Relaxed structures from a DFT study of Ga on Si's site next to Pt on Si's site in Si (Fd-3m)

They can include metastable forms and reference structures, such as a clean host or a free molecule. Learned potentials proposed many of the starting structures, and made any amorphous part.

A periodic cell (GaPtSi214, charge +1), relaxed in HSE06:
216
Lattice="16.3327 0 0 0 0 16.3327 0 -16.3327 0" pbc="T T T"
Si 0.682 -15.652 0.679
Si 6.128 -15.652 0.684
Si 11.567 -15.652 0.681
Si 3.404 -12.929 0.682
Si 8.847 -12.93 0.681
Si 14.29 -12.928 0.681
Si 0.681 -10.202 0.685
Si 6.125 -10.207 0.68
Si 11.569 -10.208 0.68
Si 3.403 -7.485 0.679
Si 8.846 -7.486 0.68
Si 14.29 -7.49 0.684
Si 0.68 -4.763 0.678
Si 6.123 -4.764 0.679
Si 11.568 -4.765 0.682
Si 3.402 -2.042 0.677
Si 8.841 -2.043 0.685
Si 14.29 -2.043 0.679
Si 4.762 -14.289 2.045
Si 10.208 -14.291 2.042
Si 15.652 -14.29 2.038
Si 2.043 -11.567 2.042
Si 7.485 -11.568 2.041
Si 12.929 -11.569 2.041
Si 15.652 -8.851 2.046
Si 4.764 -8.846 2.041
Si 10.207 -8.846 2.041
Si 2.042 -6.125 2.039
Si 7.485 -6.125 2.041
Si 12.928 -6.123 2.045
Si 4.763 -3.403 2.039
Si 10.206 -3.404 2.042
Si 15.651 -3.403 2.039
Si 2.042 -0.68 2.039
Si 7.49 -0.68 2.046
Si 12.929 -0.681 2.038
Si 3.398 -15.656 3.406
Si 14.291 -15.652 3.396
Si 8.851 -15.648 3.407
Si 0.678 -12.931 3.401
Si 6.125 -12.93 3.403
Si 11.565 -12.926 3.399
Si 3.403 -10.208 3.403
Si 8.846 -10.207 3.402
Si 14.287 -10.213 3.407
Si 0.681 -7.49 3.397
Si 6.125 -7.486 3.402
Si 11.569 -7.486 3.403
Si 3.404 -4.765 3.399
Si 8.847 -4.764 3.403
Si 14.295 -4.76 3.406
Si 0.685 -2.046 3.396
Si 6.129 -2.043 3.397
Si 11.57 -2.039 3.401
Si 2.035 -14.283 4.768
Si 7.486 -14.29 4.764
Si 12.93 -14.291 4.752
Si 4.763 -11.569 4.763
Si 10.207 -11.568 4.762
Si 15.659 -11.572 4.766
Si 2.043 -8.847 4.762
Si 7.485 -8.846 4.763
Si 12.929 -8.847 4.764
Si 4.764 -6.125 4.763
Si 10.208 -6.125 4.764
Si 15.651 -6.135 4.754
Si 2.044 -3.405 4.76
Si 7.486 -3.404 4.762
Si 12.922 -3.397 4.768
Si 4.774 -0.68 4.753
Si 10.21 -0.688 4.766
Si 15.653 -0.682 4.75
Si 0.679 -15.679 6.13
Si 6.125 -15.651 6.123
Si 11.57 -15.632 6.126
Si 3.403 -12.933 6.127
Si 8.844 -12.926 6.121
Si 14.271 -12.931 6.126
Si 0.678 -10.206 6.126
Si 6.125 -10.208 6.125
Si 11.565 -10.205 6.121
Si 3.404 -7.487 6.124
Si 8.847 -7.486 6.125
Si 14.29 -7.487 6.123
Si 0.684 -4.783 6.105
Si 6.126 -4.765 6.124
Si 11.572 -4.764 6.128
Si 3.422 -2.046 6.105
Si 8.845 -2.04 6.126
Si 14.318 -2.04 6.13
Si 4.766 -14.292 7.486
Si 10.196 -14.291 7.486
Si 15.643 -14.29 7.484
Si 2.035 -11.574 7.478
Si 7.486 -11.569 7.485
Si 12.93 -11.557 7.485
Si 4.762 -8.85 7.484
Si 10.208 -8.847 7.485
Si 15.652 -8.843 7.485
Si 2.043 -6.127 7.484
Si 7.489 -6.123 7.484
Si 12.931 -6.128 7.487
Si 4.766 -3.404 7.484
Si 10.212 -3.397 7.478
Si 15.657 -3.434 7.466
Si 2.073 -0.686 7.466
Si 7.482 -0.681 7.485
Si 12.928 -0.672 7.484
Si 3.408 -15.653 8.847
Si 8.84 -15.652 8.847
Si 6.125 -12.928 8.846
Si 11.57 -12.931 8.827
Si 8.851 -10.213 8.843
Si 14.291 -10.201 8.847
Si 0.682 -7.485 8.846
Si 6.128 -7.49 8.846
Si 11.567 -7.487 8.846
Si 3.407 -4.768 8.843
Si 14.291 -4.769 8.847
Si 0.714 -2.075 8.761
Si 6.124 -2.043 8.846
Pt 14.298 -15.659 8.854
Si 0.679 -12.935 8.874
Si 3.398 -10.212 8.851
Si 8.85 -4.76 8.851
Si 11.574 -2.04 8.874
Si 2.073 -14.271 10.213
Si 7.482 -14.291 10.208
Si 12.928 -14.289 10.2
Si 4.774 -11.559 10.207
Si 10.21 -11.572 10.215
Si 15.653 -11.556 10.209
Si 7.49 -8.851 10.208
Si 2.042 -8.844 10.207
Si 12.929 -8.843 10.208
Si 4.767 -6.128 10.207
Si 10.198 -6.135 10.207
Si 15.652 -6.127 10.208
Si 2.042 -3.404 10.2
Si 7.483 -3.403 10.208
Si 12.91 -3.434 10.213
Si 4.765 -0.681 10.208
Si 10.195 -0.682 10.209
Ga 15.745 -0.773 10.3
Si 6.124 -15.652 11.57
Si 11.574 -15.679 11.568
Si 0.714 -15.566 11.603
Si 3.422 -12.91 11.573
Si 8.845 -12.932 11.567
Si 14.318 -12.935 11.568
Si 0.685 -10.201 11.574
Si 6.129 -10.202 11.57
Si 11.57 -10.206 11.567
Si 3.402 -7.483 11.569
Si 8.841 -7.49 11.57
Si 14.29 -7.485 11.57
Si 0.674 -4.756 11.563
Si 6.122 -4.763 11.569
Si 11.549 -4.783 11.573
Si 14.205 -2.075 11.602
Si 3.395 -2.036 11.563
Si 8.84 -2.047 11.574
Si 4.766 -14.289 12.932
Si 10.212 -14.284 12.924
Si 2.044 -11.565 12.932
Si 7.486 -11.567 12.931
Si 12.922 -11.574 12.924
Si 4.763 -8.844 12.93
Si 10.206 -8.847 12.931
Si 15.651 -8.844 12.931
Si 2.038 -6.119 12.926
Si 7.483 -6.125 12.93
Si 12.928 -6.127 12.932
Si 4.757 -3.399 12.926
Si 10.204 -3.405 12.932
Si 15.644 -3.404 12.931
Si 2.042 -0.673 12.931
Si 7.483 -0.68 12.931
Si 15.657 -14.271 12.961
Si 12.91 -0.686 12.961
Si 8.85 -15.656 14.287
Si 14.291 -15.653 14.296
Si 3.407 -15.648 14.296
Si 0.684 -12.91 14.31
Si 6.126 -12.929 14.292
Si 11.572 -12.933 14.292
Si 3.404 -10.205 14.293
Si 8.847 -10.208 14.292
Si 14.295 -10.212 14.287
Si 0.68 -7.483 14.291
Si 6.123 -7.485 14.292
Si 11.568 -7.487 14.292
Si 3.4 -4.761 14.289
Si 8.843 -4.765 14.293
Si 14.287 -4.769 14.296
Si 0.674 -2.036 14.284
Si 6.122 -2.042 14.29
Si 11.549 -2.046 14.31
Si 2.038 -3.399 15.646
Si 2.043 -14.289 15.654
Si 7.489 -14.289 15.65
Si 12.931 -14.292 15.655
Si 4.764 -11.568 15.652
Si 10.208 -11.569 15.652
Si 15.651 -11.559 15.662
Si 12.928 -8.85 15.65
Si 2.042 -8.844 15.652
Si 7.485 -8.846 15.652
Si 4.762 -6.123 15.65
Si 10.207 -6.125 15.653
Si 15.651 -6.128 15.656
Si 7.483 -3.403 15.652
Si 12.928 -3.404 15.654
Si 4.767 -0.68 15.655
Si 10.198 -0.68 15.663
Si 15.652 -0.681 15.654

A periodic cell (GaPtSi214, charge -1), relaxed in HSE06:
216
Lattice="16.3327 0 0 0 0 16.3327 0 -16.3327 0" pbc="T T T"
Pt 8.794 -1.988 0.382
Si 11.553 -4.747 0.614
Si 0.686 -15.652 0.682
Si 6.164 -15.691 0.661
Si 11.699 -15.533 0.701
Si 3.421 -12.948 0.679
Si 8.856 -12.929 0.682
Si 14.336 -12.886 0.687
Si 0.684 -10.211 0.685
Si 6.125 -10.213 0.682
Si 11.569 -10.202 0.683
Si 3.359 -7.53 0.687
Si 8.839 -7.484 0.685
Si 14.279 -7.473 0.683
Si 6.005 -4.893 0.703
Si 0.675 -4.763 0.683
Si 3.402 -2.051 0.682
Si 14.29 -2.033 0.685
Si 7.582 -0.778 1.933
Si 4.793 -14.32 2.034
Si 10.234 -14.274 2.044
Si 15.673 -14.276 2.045
Si 2.053 -11.58 2.039
Si 7.492 -11.571 2.042
Si 12.936 -11.558 2.044
Si 4.749 -8.867 2.045
Si 10.203 -8.843 2.043
Si 15.647 -8.841 2.038
Si 2.031 -6.13 2.044
Si 12.901 -6.095 2.02
Si 4.746 -3.428 2.045
Si 15.649 -3.398 2.043
Ga 10.151 -3.344 2.001
Si 2.044 -0.686 2.042
Si 7.447 -6.163 2.06
Si 12.969 -0.641 2.059
Si 8.871 -15.693 3.349
Si 6.165 -2.066 3.35
Si 3.417 -15.663 3.398
Si 14.324 -15.63 3.415
Si 0.696 -12.927 3.408
Si 6.136 -12.944 3.397
Si 11.576 -12.914 3.415
Si 3.4 -10.223 3.408
Si 8.847 -10.207 3.407
Si 14.289 -10.196 3.407
Si 0.669 -7.483 3.407
Si 6.103 -7.518 3.416
Si 11.556 -7.464 3.395
Si 3.386 -4.771 3.415
Si 8.784 -4.764 3.383
Si 14.27 -4.75 3.395
Si 0.68 -2.041 3.408
Si 11.571 -1.978 3.382
Si 7.506 -14.322 4.73
Si 10.176 -6.106 4.742
Si 12.912 -3.37 4.742
Si 4.794 -0.7 4.731
Si 2.056 -14.297 4.763
Si 12.936 -14.285 4.77
Si 4.77 -11.583 4.763
Si 10.211 -11.56 4.773
Si 15.655 -11.564 4.761
Si 7.481 -8.857 4.776
Si 2.038 -8.849 4.761
Si 12.92 -8.829 4.759
Si 4.758 -6.13 4.77
Si 15.635 -6.115 4.759
Si 2.033 -3.405 4.773
Si 7.466 -3.42 4.77
Si 10.226 -0.661 4.769
Si 15.663 -0.676 4.776
Si 0.696 -15.652 6.132
Si 6.14 -15.667 6.106
Si 11.569 -15.637 6.138
Si 3.411 -12.938 6.128
Si 8.851 -12.947 6.112
Si 14.296 -12.923 6.127
Si 0.68 -10.207 6.126
Si 6.126 -10.223 6.132
Si 11.568 -10.192 6.13
Si 3.396 -7.49 6.127
Si 8.845 -7.479 6.122
Si 14.281 -7.476 6.126
Si 0.665 -4.762 6.13
Si 6.11 -4.763 6.138
Si 11.554 -4.748 6.099
Si 3.419 -2.045 6.112
Si 8.849 -2.043 6.106
Si 14.285 -2.039 6.122
Si 4.779 -14.306 7.477
Si 10.21 -14.285 7.497
Si 15.659 -14.289 7.485
Si 2.045 -11.572 7.483
Si 7.49 -11.588 7.484
Si 12.932 -11.56 7.485
Si 4.762 -8.853 7.485
Si 10.203 -8.835 7.491
Si 15.648 -8.842 7.482
Si 2.034 -6.126 7.485
Si 7.483 -6.123 7.489
Si 12.913 -6.107 7.474
Si 4.758 -3.404 7.497
Si 10.203 -3.397 7.481
Si 15.641 -3.397 7.491
Si 2.061 -0.684 7.484
Si 7.494 -0.689 7.481
Si 12.928 -0.677 7.489
Si 14.294 -15.649 8.845
Si 0.686 -12.93 8.848
Si 11.571 -12.922 8.849
Si 3.403 -10.213 8.848
Si 8.846 -10.211 8.841
Si 14.291 -10.201 8.847
Si 0.674 -7.485 8.847
Si 6.122 -7.489 8.845
Si 3.395 -4.766 8.849
Si 0.684 -2.04 8.841
Si 3.422 -15.66 8.851
Si 8.849 -15.657 8.851
Si 6.133 -12.949 8.851
Si 11.561 -7.467 8.85
Si 8.845 -4.757 8.85
Si 14.272 -4.755 8.85
Si 6.131 -2.043 8.851
Si 11.563 -2.039 8.85
Si 2.053 -14.295 10.202
Si 7.491 -14.306 10.225
Si 12.933 -14.287 10.207
Si 4.768 -11.579 10.202
Si 10.209 -11.565 10.204
Si 15.654 -11.566 10.206
Si 2.039 -8.848 10.206
Si 7.484 -8.85 10.205
Si 12.926 -8.835 10.201
Si 4.76 -6.128 10.207
Si 10.202 -6.109 10.224
Si 15.641 -6.12 10.201
Si 2.038 -3.403 10.204
Si 7.488 -3.4 10.221
Si 12.915 -3.397 10.224
Si 4.779 -0.685 10.225
Si 10.206 -0.682 10.221
Si 15.656 -0.678 10.205
Si 0.69 -15.653 11.563
Si 6.148 -15.674 11.607
Si 11.574 -15.646 11.571
Si 3.411 -12.938 11.569
Si 8.854 -12.928 11.568
Si 14.295 -12.926 11.569
Si 0.68 -10.207 11.571
Si 6.126 -10.217 11.563
Si 11.568 -10.202 11.559
Si 3.4 -7.489 11.569
Si 8.838 -7.483 11.572
Si 14.283 -7.477 11.568
Si 0.675 -4.763 11.559
Si 6.12 -4.768 11.572
Si 11.547 -4.741 11.606
Si 3.401 -2.049 11.568
Si 8.847 -2.041 11.594
Si 14.289 -2.032 11.572
Si 4.771 -14.298 12.936
Si 10.216 -14.284 12.931
Si 15.664 -14.289 12.923
Si 2.047 -11.574 12.926
Si 7.489 -11.572 12.928
Si 12.933 -11.556 12.922
Si 4.762 -8.858 12.923
Si 10.205 -8.851 12.92
Si 15.647 -8.841 12.925
Si 2.03 -6.127 12.923
Si 7.478 -6.12 12.942
Si 12.923 -6.117 12.936
Si 4.757 -3.409 12.931
Si 15.657 -3.399 12.92
Si 2.045 -0.683 12.928
Si 12.927 -0.672 12.941
Si 10.187 -3.381 12.994
Si 7.507 -0.701 12.994
Si 3.408 -15.66 14.293
Si 8.897 -15.651 14.327
Si 14.305 -15.642 14.288
Si 0.688 -12.93 14.291
Si 6.133 -12.935 14.293
Si 11.58 -12.916 14.287
Si 3.403 -10.215 14.291
Si 8.847 -10.208 14.289
Si 14.292 -10.199 14.291
Si 0.672 -7.486 14.291
Si 6.115 -7.499 14.289
Si 11.558 -7.492 14.281
Si 3.389 -4.775 14.287
Si 8.805 -4.753 14.343
Si 14.298 -4.752 14.281
Si 6.124 -2.09 14.327
Si 0.681 -2.041 14.289
Si 11.56 -1.999 14.342
Si 7.503 -14.293 15.648
Si 13.005 -14.217 15.64
Si 15.673 -11.548 15.646
Si 2.021 -8.867 15.646
Si 4.69 -6.199 15.64
Si 10.2 -6.136 15.636
Si 12.942 -3.394 15.636
Si 4.765 -0.697 15.648
Si 2.048 -14.296 15.651
Si 4.769 -11.575 15.651
Si 10.212 -11.564 15.651
Si 7.485 -8.849 15.654
Si 12.925 -8.84 15.651
Si 15.645 -6.12 15.651
Si 2.037 -3.406 15.651
Si 15.655 -0.679 15.654
Si 7.342 -3.521 15.773
Si 10.327 -0.538 15.773

A periodic cell (GaPtSi214, charge +1), relaxed in HSE06:
216
Lattice="16.3327 0 0 0 0 16.3327 0 -16.3327 0" pbc="T T T"
Si 11.602 -4.797 0.594
Si 0.681 -15.65 0.679
Si 6.126 -15.653 0.659
Si 11.567 -15.657 0.707
Si 3.407 -12.934 0.675
Si 8.847 -12.923 0.679
Si 14.287 -12.934 0.683
Si 0.684 -10.212 0.679
Si 6.122 -10.209 0.679
Si 11.57 -10.207 0.679
Si 3.406 -7.482 0.683
Si 8.847 -7.491 0.68
Si 14.296 -7.49 0.675
Si 0.679 -4.765 0.679
Si 6.13 -4.762 0.707
Si 3.396 -2.041 0.679
Pt 8.853 -2.048 0.685
Si 14.296 -2.042 0.68
Si 4.766 -14.293 2.047
Si 10.209 -14.278 2.041
Si 15.662 -14.281 2.04
Si 2.046 -11.573 2.04
Si 7.485 -11.565 2.041
Si 12.931 -11.566 2.04
Si 4.753 -8.857 2.04
Si 15.655 -8.85 2.04
Si 10.208 -8.849 2.041
Si 7.466 -6.156 2.046
Si 2.039 -6.125 2.04
Si 12.931 -6.126 2.032
Si 4.75 -3.404 2.041
Si 15.654 -3.403 2.041
Si 2.038 -0.68 2.041
Si 7.484 -0.679 2.032
Si 12.961 -0.661 2.046
Ga 10.299 -3.494 2.131
Si 3.401 -15.653 3.399
Si 8.874 -15.657 3.4
Si 14.31 -15.632 3.405
Si 0.685 -12.924 3.402
Si 6.126 -12.928 3.399
Si 11.574 -12.924 3.406
Si 3.397 -10.212 3.402
Si 8.846 -10.207 3.403
Si 14.29 -10.205 3.401
Si 0.678 -7.485 3.401
Si 6.105 -7.505 3.405
Si 11.563 -7.478 3.396
Si 3.396 -4.769 3.406
Si 8.761 -4.797 3.435
Si 14.284 -4.758 3.396
Si 6.13 -2.069 3.4
Si 0.679 -2.041 3.403
Si 11.602 -1.956 3.435
Si 2.042 -14.289 4.763
Si 7.478 -14.296 4.756
Si 12.932 -14.288 4.765
Si 4.762 -11.569 4.763
Si 10.207 -11.566 4.763
Si 15.652 -11.566 4.763
Si 2.039 -8.847 4.763
Si 7.484 -8.849 4.764
Si 12.926 -8.841 4.759
Si 4.76 -6.127 4.765
Si 10.2 -6.126 4.763
Si 15.646 -6.121 4.759
Si 2.039 -3.402 4.763
Si 7.466 -3.408 4.793
Si 12.931 -3.395 4.763
Si 4.768 -0.673 4.756
Si 10.213 -0.661 4.793
Si 15.654 -0.679 4.764
Si 0.682 -15.651 6.125
Si 6.128 -15.655 6.124
Si 11.573 -15.632 6.143
Si 3.403 -12.93 6.124
Si 8.851 -12.934 6.119
Si 14.293 -12.927 6.125
Si 0.679 -10.207 6.124
Si 6.124 -10.21 6.125
Si 11.569 -10.205 6.123
Si 3.399 -7.487 6.125
Si 8.843 -7.491 6.128
Si 14.289 -7.484 6.121
Si 0.678 -4.764 6.123
Si 6.105 -4.768 6.143
Si 11.563 -4.758 6.116
Si 3.406 -2.046 6.119
Si 8.847 -2.042 6.129
Si 14.296 -2.038 6.128
Si 4.763 -14.291 7.484
Si 10.207 -14.281 7.495
Si 15.652 -14.29 7.485
Si 2.041 -11.568 7.484
Si 7.484 -11.572 7.483
Si 12.93 -11.566 7.484
Si 10.207 -8.85 7.488
Si 4.762 -8.847 7.485
Si 15.65 -8.845 7.483
Si 2.039 -6.125 7.484
Si 7.484 -6.126 7.487
Si 12.926 -6.121 7.479
Si 4.753 -3.402 7.495
Si 10.208 -3.403 7.486
Si 15.655 -3.402 7.488
Si 2.045 -0.678 7.483
Si 7.487 -0.681 7.487
Si 12.931 -0.679 7.487
Si 3.403 -15.652 8.846
Si 14.292 -15.651 8.847
Si 8.846 -15.65 8.846
Si 0.68 -12.929 8.845
Si 6.125 -12.93 8.846
Si 11.57 -12.924 8.85
Si 3.402 -10.208 8.845
Si 8.846 -10.212 8.849
Si 14.292 -10.207 8.844
Si 0.679 -7.486 8.844
Si 6.124 -7.487 8.847
Si 11.569 -7.485 8.843
Si 3.397 -4.765 8.85
Si 8.846 -4.765 8.845
Si 14.29 -4.764 8.843
Si 0.684 -2.041 8.849
Si 6.123 -2.041 8.846
Si 11.57 -2.041 8.845
Si 2.041 -14.29 10.206
Si 7.485 -14.291 10.207
Si 12.931 -14.289 10.207
Si 4.763 -11.568 10.206
Si 10.208 -11.573 10.211
Si 15.652 -11.568 10.206
Si 2.041 -8.847 10.206
Si 7.484 -8.845 10.21
Si 12.93 -8.847 10.204
Si 4.762 -6.126 10.207
Si 10.207 -6.125 10.204
Si 15.652 -6.125 10.204
Si 2.046 -3.402 10.211
Si 7.485 -3.403 10.203
Si 12.93 -3.402 10.204
Si 4.764 -0.68 10.207
Si 10.208 -0.68 10.203
Si 15.65 -0.678 10.21
Si 0.68 -15.652 11.568
Si 11.567 -15.653 11.566
Si 6.121 -15.648 11.565
Si 3.401 -12.929 11.567
Si 8.842 -12.934 11.572
Si 14.292 -12.93 11.568
Si 0.68 -10.208 11.567
Si 6.125 -10.208 11.568
Si 11.57 -10.212 11.562
Si 3.403 -7.486 11.568
Si 8.851 -7.482 11.571
Si 14.293 -7.487 11.564
Si 0.685 -4.765 11.562
Si 6.126 -4.761 11.566
Si 11.574 -4.769 11.561
Si 3.407 -2.037 11.572
Si 8.847 -2.041 11.561
Si 14.287 -2.046 11.571
Si 4.762 -14.29 12.928
Si 10.215 -14.293 12.931
Si 15.652 -14.291 12.929
Si 2.041 -11.568 12.928
Si 7.485 -11.569 12.929
Si 12.931 -11.569 12.927
Si 10.207 -8.857 12.919
Si 4.763 -8.847 12.929
Si 15.652 -8.847 12.928
Si 2.042 -6.126 12.927
Si 7.478 -6.119 12.933
Si 12.932 -6.127 12.925
Si 4.766 -3.409 12.931
Si 10.209 -3.404 12.916
Si 15.662 -3.402 12.919
Si 2.041 -0.68 12.929
Si 7.486 -0.68 12.917
Si 12.924 -0.673 12.933
Si 8.827 -15.653 14.291
Si 14.291 -15.655 14.293
Si 3.399 -15.648 14.286
Si 0.68 -12.93 14.29
Si 6.121 -12.927 14.286
Si 11.567 -12.928 14.291
Si 3.403 -10.208 14.29
Si 8.846 -10.209 14.288
Si 14.292 -10.21 14.289
Si 0.682 -7.487 14.289
Si 6.128 -7.486 14.293
Si 11.573 -7.505 14.27
Si 3.401 -4.761 14.291
Si 8.874 -4.762 14.295
Si 14.31 -4.768 14.27
Si 11.567 -2.069 14.295
Si 0.681 -2.041 14.288
Si 6.126 -2.022 14.291
Si 12.924 -14.296 15.643
Si 15.65 -11.572 15.649
Si 2.045 -8.845 15.649
Si 12.931 -8.849 15.649
Si 10.213 -6.156 15.631
Si 4.768 -6.119 15.643
Si 15.654 -6.126 15.649
Si 7.484 -3.394 15.649
Si 12.961 -3.408 15.631
Si 10.199 -0.679 15.649
Si 2.041 -14.291 15.65
Si 7.485 -14.279 15.651
Si 4.764 -11.569 15.65
Si 10.208 -11.565 15.65
Si 7.487 -8.85 15.652
Si 2.038 -3.403 15.65
Si 4.752 -0.68 15.651
Si 15.655 -0.681 15.652

A periodic cell (GaPtSi214, net moment 1 μB), relaxed in HSE06:
216
Lattice="16.3327 0 0 0 0 16.3327 0 -16.3327 0" pbc="T T T"
Pt 8.825 -2.018 0.544
Si 11.577 -4.771 0.604
Si 0.684 -15.651 0.68
Si 6.143 -15.671 0.66
Si 11.633 -15.596 0.7
Si 3.414 -12.941 0.677
Si 8.852 -12.925 0.68
Si 14.312 -12.909 0.684
Si 0.684 -10.211 0.682
Si 6.124 -10.211 0.68
Si 11.57 -10.204 0.68
Si 3.382 -7.507 0.685
Si 8.843 -7.488 0.682
Si 14.287 -7.482 0.679
Si 0.677 -4.765 0.68
Si 6.068 -4.827 0.701
Si 3.398 -2.046 0.68
Si 14.294 -2.038 0.682
Si 4.779 -14.306 2.04
Si 10.221 -14.276 2.041
Si 15.668 -14.278 2.042
Si 2.049 -11.577 2.039
Si 7.488 -11.568 2.041
Si 12.934 -11.562 2.041
Si 4.751 -8.863 2.042
Si 10.206 -8.846 2.041
Si 15.651 -8.846 2.039
Si 2.035 -6.129 2.041
Si 12.915 -6.11 2.026
Si 4.748 -3.416 2.042
Si 15.651 -3.401 2.041
Si 2.041 -0.683 2.041
Si 7.528 -0.723 1.989
Si 7.457 -6.16 2.052
Ga 10.228 -3.423 2.077
Si 12.965 -0.651 2.051
Si 3.409 -15.658 3.398
Si 8.874 -15.673 3.376
Si 14.317 -15.632 3.409
Si 0.691 -12.926 3.405
Si 6.131 -12.936 3.398
Si 11.576 -12.919 3.409
Si 3.398 -10.218 3.405
Si 8.847 -10.207 3.404
Si 14.29 -10.201 3.404
Si 0.673 -7.485 3.404
Si 6.104 -7.511 3.409
Si 11.56 -7.472 3.395
Si 3.392 -4.771 3.41
Si 8.774 -4.786 3.412
Si 14.277 -4.755 3.395
Si 6.145 -2.069 3.376
Si 0.68 -2.042 3.404
Si 11.591 -1.969 3.412
Si 7.492 -14.308 4.744
Si 4.78 -0.687 4.744
Si 2.049 -14.293 4.763
Si 12.935 -14.287 4.766
Si 4.766 -11.577 4.763
Si 10.21 -11.564 4.767
Si 15.654 -11.566 4.761
Si 7.483 -8.853 4.769
Si 2.038 -8.848 4.761
Si 12.924 -8.835 4.758
Si 4.759 -6.129 4.766
Si 10.188 -6.119 4.755
Si 15.641 -6.118 4.758
Si 2.036 -3.404 4.767
Si 7.467 -3.415 4.781
Si 12.924 -3.383 4.755
Si 10.22 -0.662 4.781
Si 15.658 -0.677 4.769
Si 0.689 -15.652 6.127
Si 6.134 -15.661 6.114
Si 11.571 -15.635 6.139
Si 3.407 -12.935 6.126
Si 8.851 -12.94 6.116
Si 14.295 -12.926 6.125
Si 0.68 -10.207 6.124
Si 6.125 -10.216 6.127
Si 11.569 -10.2 6.126
Si 3.398 -7.489 6.125
Si 8.844 -7.487 6.127
Si 14.285 -7.48 6.123
Si 0.672 -4.764 6.126
Si 6.108 -4.766 6.139
Si 11.559 -4.754 6.107
Si 3.412 -2.046 6.116
Si 8.848 -2.043 6.117
Si 14.293 -2.039 6.126
Si 4.771 -14.299 7.48
Si 10.209 -14.283 7.495
Si 15.656 -14.29 7.484
Si 2.043 -11.57 7.483
Si 7.487 -11.58 7.483
Si 12.931 -11.564 7.484
Si 4.763 -8.85 7.484
Si 10.205 -8.845 7.49
Si 15.649 -8.844 7.482
Si 2.036 -6.126 7.484
Si 7.483 -6.125 7.487
Si 12.92 -6.115 7.476
Si 4.756 -3.404 7.495
Si 10.206 -3.401 7.483
Si 15.65 -3.4 7.49
Si 2.053 -0.682 7.483
Si 7.491 -0.685 7.483
Si 12.93 -0.678 7.487
Si 3.413 -15.656 8.847
Si 8.848 -15.654 8.848
Si 14.294 -15.651 8.846
Si 0.683 -12.93 8.846
Si 6.129 -12.94 8.847
Si 11.571 -12.923 8.849
Si 3.403 -10.211 8.846
Si 8.846 -10.212 8.845
Si 14.291 -10.204 8.845
Si 0.677 -7.486 8.845
Si 6.123 -7.488 8.846
Si 11.565 -7.477 8.846
Si 3.396 -4.766 8.849
Si 8.846 -4.762 8.847
Si 14.282 -4.76 8.846
Si 0.685 -2.041 8.845
Si 6.127 -2.043 8.848
Si 11.567 -2.04 8.847
Si 2.047 -14.293 10.203
Si 7.488 -14.299 10.215
Si 12.933 -14.289 10.206
Si 4.766 -11.574 10.203
Si 10.209 -11.57 10.207
Si 15.653 -11.567 10.205
Si 2.04 -8.848 10.205
Si 7.484 -8.848 10.207
Si 12.928 -8.841 10.202
Si 4.761 -6.127 10.207
Si 10.205 -6.118 10.213
Si 15.647 -6.123 10.202
Si 2.042 -3.403 10.207
Si 7.487 -3.402 10.211
Si 12.923 -3.4 10.213
Si 4.771 -0.683 10.215
Si 10.208 -0.681 10.211
Si 15.653 -0.678 10.207
Si 0.685 -15.652 11.565
Si 6.134 -15.661 11.584
Si 11.571 -15.65 11.568
Si 3.406 -12.934 11.567
Si 8.849 -12.931 11.569
Si 14.294 -12.928 11.568
Si 0.681 -10.208 11.568
Si 6.125 -10.213 11.565
Si 11.57 -10.207 11.56
Si 3.401 -7.488 11.568
Si 8.845 -7.483 11.571
Si 14.288 -7.483 11.566
Si 0.68 -4.764 11.56
Si 6.123 -4.765 11.568
Si 11.561 -4.756 11.582
Si 3.404 -2.043 11.569
Si 8.847 -2.042 11.576
Si 14.289 -2.039 11.57
Si 4.767 -14.294 12.931
Si 10.216 -14.288 12.93
Si 15.658 -14.29 12.925
Si 2.044 -11.571 12.926
Si 7.487 -11.571 12.928
Si 12.932 -11.563 12.924
Si 4.763 -8.853 12.925
Si 10.206 -8.855 12.919
Si 15.65 -8.844 12.926
Si 2.035 -6.127 12.924
Si 7.478 -6.122 12.936
Si 12.928 -6.123 12.93
Si 4.76 -3.411 12.931
Si 15.66 -3.401 12.919
Si 2.043 -0.682 12.928
Si 12.927 -0.672 12.936
Si 10.199 -3.393 12.952
Si 7.496 -0.691 12.952
Si 3.403 -15.654 14.289
Si 8.859 -15.65 14.304
Si 14.299 -15.648 14.29
Si 0.685 -12.93 14.29
Si 6.127 -12.931 14.289
Si 11.575 -12.922 14.289
Si 3.403 -10.212 14.29
Si 8.846 -10.209 14.288
Si 14.292 -10.204 14.29
Si 0.677 -7.487 14.29
Si 6.12 -7.494 14.29
Si 11.566 -7.499 14.275
Si 3.394 -4.769 14.289
Si 8.843 -4.761 14.315
Si 14.305 -4.761 14.275
Si 6.122 -2.053 14.305
Si 0.681 -2.041 14.288
Si 11.567 -2.037 14.314
Si 7.493 -14.285 15.649
Si 12.965 -14.256 15.643
Si 15.662 -11.56 15.647
Si 2.033 -8.856 15.647
Si 12.929 -8.845 15.649
Si 4.729 -6.16 15.643
Si 10.208 -6.147 15.634
Si 15.65 -6.124 15.649
Si 12.952 -3.402 15.633
Si 4.758 -0.688 15.649
Si 2.045 -14.293 15.65
Si 4.766 -11.572 15.65
Si 10.211 -11.565 15.65
Si 7.486 -8.85 15.652
Si 7.407 -3.464 15.699
Si 2.037 -3.405 15.65
Si 15.655 -0.68 15.652
Si 10.27 -0.602 15.698
